Relaxed structures from a DFT study of atomic O adsorbed on amorphous Al2O3 with 7.2 OH per nm²

They can include metastable forms and reference structures, such as a clean host or a free molecule. Learned potentials proposed many of the starting structures, and made any amorphous part.

A slab (Al36H14O62), relaxed in r2SCAN+rVV10 with the first 52 atoms held:
112
Lattice="10.3634 0 0 -0.0736 10.699 0 0 0 29" pbc="T T F"
H 0.559 4.656 5
H 9.607 0.713 5.199
H 5.632 10.403 5.731
O 0.467 5.129 5.829
O 9.748 10.666 5.761
H 9.216 6.821 6.071
O 5.081 10.394 6.52
H 5.85 3.325 6.611
H 1.074 0.032 6.696
O 8.667 6.339 6.703
O 9.895 2.857 6.856
O 7.309 9.059 6.923
O 7.394 1.112 7.008
O 5.21 2.731 7.013
O 2.407 3.369 7.13
Al 9.449 4.684 7.081
Al 1.776 5.05 7.104
O 2.843 6.349 7.106
Al 8.641 10.293 7.097
O 1.708 0.529 7.281
Al 1.059 2.227 7.485
Al 5.694 1.061 7.626
O 7.882 4.029 7.639
O 9.609 8.793 7.656
Al 8.473 2.212 7.85
Al 5.698 9.097 7.78
Al 8.071 7.673 7.858
O 3.776 9.044 8.201
Al 3.864 3.176 8.336
O 0.419 4.942 8.326
O 9.387 0.712 8.424
Al 3.141 7.388 8.432
O 4.031 1.361 8.509
O 6.329 7.542 8.528
Al 2.936 10.63 8.5
O 5.972 10.427 8.972
Al 6.879 4.149 9.114
O 0.801 2.328 9.245
O 5.134 4.168 9.174
Al 10.305 8.272 9.16
O 1.593 7.613 9.329
O 9.011 7.104 9.36
O 7.605 2.534 9.503
O 2.728 4.054 9.619
Al 0.226 0.58 9.739
O 4.096 6.629 9.674
Al 0.954 4.024 9.782
O 1.936 10.629 9.955
O 7.274 5.504 10.122
Al 5.875 6.843 10.183
O 9.971 9.604 10.252
Al 4.009 4.947 10.604
Al 5.896 10.119 10.641
Al 8.887 5.939 10.698
O 10.047 4.564 10.935
Al 8.017 1.823 11.093
Al 1.989 7.266 11.081
O 9.736 1.301 11.21
O 6.383 8.446 11.194
O 4.392 10.522 11.496
O 6.882 0.562 11.577
O 2.474 5.639 11.57
O 5.233 5.975 11.623
O 0.274 7.418 11.666
Al 2.556 10.388 11.691
O 4.497 3.591 11.794
Al 10.095 9.119 11.895
O 7.619 3.156 12.147
O 2.735 8.528 12.066
O 2.336 1.4 12.357
O 8.61 5.931 12.518
O 0.875 10.218 12.543
Al 0.379 1.187 12.737
Al 3.522 2.553 12.816
Al 6.022 3.337 12.795
Al 9.642 4.377 12.795
Al 7.075 8.499 12.879
Al 5.36 0.224 13.035
O 0.376 2.971 13.007
O 8.825 8.604 12.963
Al 2.26 5.38 13.303
Al 5.142 6.144 13.329
O 5.082 1.904 13.482
O 0.552 5.508 13.544
Al 9.962 7.041 13.47
O 6.5 7.141 13.816
O 6.63 9.985 13.777
O 9.372 0.982 13.938
O 2.789 3.785 13.9
O 6.05 4.715 13.929
O 3.496 6.568 13.874
Al 2.854 8.339 13.939
O 3.905 9.975 13.908
Al 7.653 5.609 14.115
O 0.992 8.037 14.184
H 1.941 3.38 14.349
O 8.675 4.108 14.337
O 0.632 2.798 14.467
Al 8.027 10.694 14.655
H 3.926 10.041 14.88
O 8.862 6.732 14.954
Al 9.173 2.523 15.052
H 0.84 8.362 15.08
O 7.515 1.568 15.345
H 8.571 7.577 15.355
O 3.019 8.615 15.696
O 8.499 9.448 15.774
H 7.1 1.688 16.201
H 3.045 7.875 16.301
H 8.954 9.713 16.576
O 9.536 2.436 16.744
H 10.294 2.896 17.102

A slab (Al36H14O62), relaxed in r2SCAN+rVV10 with the first 52 atoms held:
112
Lattice="10.3634 0 0 -0.0736 10.699 0 0 0 29" pbc="T T F"
H 0.559 4.656 5
H 9.607 0.713 5.199
H 5.632 10.403 5.731
O 0.467 5.129 5.829
O 9.748 10.666 5.761
H 9.216 6.821 6.071
O 5.081 10.394 6.52
H 5.85 3.325 6.611
H 1.074 0.032 6.696
O 8.667 6.339 6.703
O 9.895 2.857 6.856
O 7.309 9.059 6.923
O 7.394 1.112 7.008
O 5.21 2.731 7.013
O 2.407 3.369 7.13
Al 9.449 4.684 7.081
Al 1.776 5.05 7.104
O 2.843 6.349 7.106
Al 8.641 10.293 7.097
O 1.708 0.529 7.281
Al 1.059 2.227 7.485
Al 5.694 1.061 7.626
O 7.882 4.029 7.639
O 9.609 8.793 7.656
Al 8.473 2.212 7.85
Al 5.698 9.097 7.78
Al 8.071 7.673 7.858
O 3.776 9.044 8.201
Al 3.864 3.176 8.336
O 0.419 4.942 8.326
O 9.387 0.712 8.424
Al 3.141 7.388 8.432
O 4.031 1.361 8.509
O 6.329 7.542 8.528
Al 2.936 10.63 8.5
O 5.972 10.427 8.972
Al 6.879 4.149 9.114
O 0.801 2.328 9.245
O 5.134 4.168 9.174
Al 10.305 8.272 9.16
O 1.593 7.613 9.329
O 9.011 7.104 9.36
O 7.605 2.534 9.503
O 2.728 4.054 9.619
Al 0.226 0.58 9.739
O 4.096 6.629 9.674
Al 0.954 4.024 9.782
O 1.936 10.629 9.955
O 7.274 5.504 10.122
Al 5.875 6.843 10.183
O 9.971 9.604 10.252
Al 4.009 4.947 10.604
Al 5.906 10.129 10.639
Al 8.898 5.929 10.707
O 10.036 4.539 10.939
Al 8.031 1.835 11.088
Al 1.99 7.256 11.078
O 9.742 1.308 11.213
O 6.375 8.461 11.2
O 4.4 10.537 11.484
O 6.882 0.592 11.573
O 2.478 5.642 11.575
O 5.232 5.969 11.623
O 4.551 3.546 11.735
O 0.271 7.407 11.655
Al 2.572 10.389 11.679
Al 10.108 9.117 11.901
O 2.734 8.534 12.047
O 7.704 3.164 12.193
O 2.362 1.423 12.316
O 8.59 5.902 12.524
O 0.892 10.239 12.527
Al 0.468 1.238 12.66
Al 6.046 3.379 12.737
Al 3.522 2.61 12.832
Al 9.59 4.277 12.834
Al 7.069 8.534 12.886
O 8.816 8.585 12.93
Al 5.341 0.241 13.021
O 0.342 2.913 13.199
Al 2.237 5.349 13.322
Al 5.103 6.157 13.325
Al 9.948 7.01 13.442
O 5.121 1.935 13.507
O 0.509 5.471 13.539
H 1.207 3.246 13.597
O 9.336 0.824 13.823
O 2.696 3.766 13.806
O 6.461 7.172 13.809
O 6.613 10.023 13.786
O 6.042 4.732 13.904
O 3.47 6.584 13.876
Al 2.831 8.342 13.918
O 3.875 10.009 13.883
Al 7.616 5.692 14.104
O 0.971 8.031 14.147
O 8.6 4.18 14.428
Al 8.002 0.06 14.779
O 8.84 6.785 14.944
H 3.868 10.069 14.857
H 6.297 1.853 15.071
H 0.85 8.306 15.065
O 9.659 1.334 15.209
O 7.212 1.634 15.3
H 8.551 7.641 15.325
Al 8.61 2.811 15.509
O 2.962 8.653 15.672
O 8.327 9.452 15.842
H 3.095 7.927 16.28
H 8.898 9.652 16.586
O 8.747 3.176 17.162
H 9.216 3.943 17.485

A slab (Al36H14O62), relaxed in r2SCAN+rVV10 with the first 52 atoms held:
112
Lattice="10.3634 0 0 -0.0736 10.699 0 0 0 29" pbc="T T F"
H 0.559 4.656 5
H 9.607 0.713 5.199
H 5.632 10.403 5.731
O 0.467 5.129 5.829
O 9.748 10.666 5.761
H 9.216 6.821 6.071
O 5.081 10.394 6.52
H 5.85 3.325 6.611
H 1.074 0.032 6.696
O 8.667 6.339 6.703
O 9.895 2.857 6.856
O 7.309 9.059 6.923
O 7.394 1.112 7.008
O 5.21 2.731 7.013
O 2.407 3.369 7.13
Al 9.449 4.684 7.081
Al 1.776 5.05 7.104
O 2.843 6.349 7.106
Al 8.641 10.293 7.097
O 1.708 0.529 7.281
Al 1.059 2.227 7.485
Al 5.694 1.061 7.626
O 7.882 4.029 7.639
O 9.609 8.793 7.656
Al 8.473 2.212 7.85
Al 5.698 9.097 7.78
Al 8.071 7.673 7.858
O 3.776 9.044 8.201
Al 3.864 3.176 8.336
O 0.419 4.942 8.326
O 9.387 0.712 8.424
Al 3.141 7.388 8.432
O 4.031 1.361 8.509
O 6.329 7.542 8.528
Al 2.936 10.63 8.5
O 5.972 10.427 8.972
Al 6.879 4.149 9.114
O 0.801 2.328 9.245
O 5.134 4.168 9.174
Al 10.305 8.272 9.16
O 1.593 7.613 9.329
O 9.011 7.104 9.36
O 7.605 2.534 9.503
O 2.728 4.054 9.619
Al 0.226 0.58 9.739
O 4.096 6.629 9.674
Al 0.954 4.024 9.782
O 1.936 10.629 9.955
O 7.274 5.504 10.122
Al 5.875 6.843 10.183
O 9.971 9.604 10.252
Al 4.009 4.947 10.604
Al 5.889 10.119 10.641
Al 8.89 5.931 10.701
O 10.052 4.543 10.95
Al 8.015 1.817 11.09
Al 1.989 7.267 11.079
O 9.743 1.321 11.215
O 6.376 8.449 11.193
O 4.391 10.533 11.5
O 6.884 0.555 11.578
O 2.477 5.652 11.57
O 5.232 5.975 11.623
O 0.274 7.426 11.668
Al 2.555 10.402 11.687
O 4.514 3.568 11.768
Al 10.091 9.126 11.895
O 2.737 8.539 12.049
O 7.632 3.124 12.18
O 2.306 1.426 12.327
O 8.611 5.924 12.508
O 0.881 10.215 12.544
Al 0.393 1.196 12.721
Al 3.49 2.592 12.831
Al 6.011 3.337 12.786
Al 9.664 4.352 12.808
Al 7.069 8.506 12.876
Al 5.358 0.239 13.036
O 8.82 8.612 12.959
O 0.298 2.908 13.341
Al 2.263 5.361 13.315
Al 5.128 6.146 13.328
O 5.067 1.911 13.496
O 0.54 5.494 13.531
Al 9.969 7.035 13.459
H 1.235 3.248 13.658
O 2.626 3.744 13.799
O 6.492 7.146 13.807
O 6.62 9.991 13.787
O 9.389 0.918 13.93
O 6.044 4.719 13.918
O 3.49 6.579 13.882
Al 2.825 8.347 13.9
O 3.874 9.989 13.904
Al 7.644 5.631 14.096
O 1.013 7.991 14.202
O 8.649 4.132 14.343
Al 8.038 10.649 14.673
H 3.788 10.201 14.849
Al 9.159 2.508 14.871
O 8.861 6.74 14.939
H 1.009 7.914 15.181
H 8.576 7.59 15.339
O 7.598 1.56 15.374
O 3.067 8.667 15.685
O 8.446 9.405 15.806
H 7.058 1.742 16.143
O 10.112 2.468 16.294
O 2.128 7.95 16.541
H 9.106 9.592 16.476
H 0.274 3.218 16.565
H 2.652 7.179 16.791
